Relaxed crystal structures

AcTe3 (Cmcm), relaxed in r2SCAN+rVV10:
{"group": "Cmcm", "cell": {"a": 4.48, "b": 27.348, "c": 4.48}, "sites": [["Ac", "4c", 0, 0.1682, 0.25], ["Te", "4c", 0, 0.2953, 0.25], ["Te", "4c", 0, 0.5687, 0.25], ["Te", "4c", 0, 0.9315, 0.25]]}

KTe3 (Cmcm), relaxed in r2SCAN+rVV10:
{"group": "Cmcm", "cell": {"a": 4.526, "b": 30.281, "c": 4.222}, "sites": [["K", "4c", 0, 0.1563, 0.25], ["Te", "4c", 0, 0.7481, 0.25], ["Te", "4c", 0, 0.5646, 0.25], ["Te", "4c", 0, 0.9386, 0.25]]}

KTe3 (C2/m), relaxed in r2SCAN+rVV10:
{"group": "C2/m", "cell": {"a": 13.061, "b": 4.395, "c": 7.102, "beta": 127.1}, "sites": [["K", "2c", 0, 0, 0.5], ["Te", "2a", 0, 0, 0], ["Te", "4i", 0.3324, 0, 0.9913]]}

TlTe3 (Cmcm), relaxed in r2SCAN+rVV10:
{"group": "Cmcm", "cell": {"a": 4.471, "b": 30.441, "c": 4.189}, "sites": [["Tl", "4c", 0, 0.1539, 0.25], ["Te", "4c", 0, 0.7475, 0.25], ["Te", "4c", 0, 0.5643, 0.25], ["Te", "4c", 0, 0.9386, 0.25]]}

KTe3 (Pmmn), relaxed in r2SCAN+rVV10:
{"group": "Pmmn", "origin": 1, "cell": {"a": 4.555, "b": 4.212, "c": 15.242}, "sites": [["K", "2a", 0, 0, 0.3148], ["Te", "2b", 0, 0.5, 0.5042], ["Te", "2b", 0, 0.5, 0.1264], ["Te", "2b", 0, 0.5, 0.8695]]}

NaTe3 (P4/nmm), relaxed in r2SCAN+rVV10:
{"group": "P4/nmm", "origin": 1, "cell": {"a": 4.452, "c": 12.731}, "sites": [["Na", "2c", 0, 0.5, 0.6255], ["Te", "2c", 0, 0.5, 0.3649], ["Te", "2c", 0, 0.5, 0.1463], ["Te", "2c", 0, 0.5, 0.8775]]}

KTe3 (Amm2), relaxed in r2SCAN+rVV10:
{"group": "Amm2", "cell": {"a": 4.651, "b": 4.575, "c": 13.065}, "sites": [["K", "2b", 0.5, 0, 0.8], ["Te", "2a", 0, 0, 0.0408], ["Te", "2a", 0, 0, 0.247], ["Te", "2b", 0.5, 0, 0.5177]]}

KTe3 (Cmcm), relaxed in PBE:
{"group": "Cmcm", "cell": {"a": 4.426, "b": 31.789, "c": 4.417}, "sites": [["K", "4c", 0, 0.1592, 0.25], ["Te", "4c", 0, 0.7499, 0.25], ["Te", "4c", 0, 0.568, 0.25], ["Te", "4c", 0, 0.932, 0.25]]}

NaTe3 (Cmcm), relaxed in r2SCAN+rVV10:
{"group": "Cmcm", "cell": {"a": 4.398, "b": 27.292, "c": 4.341}, "sites": [["Na", "4c", 0, 0.1594, 0.25], ["Te", "4c", 0, 0.75, 0.25], ["Te", "4c", 0, 0.5706, 0.25], ["Te", "4c", 0, 0.9313, 0.25]]}
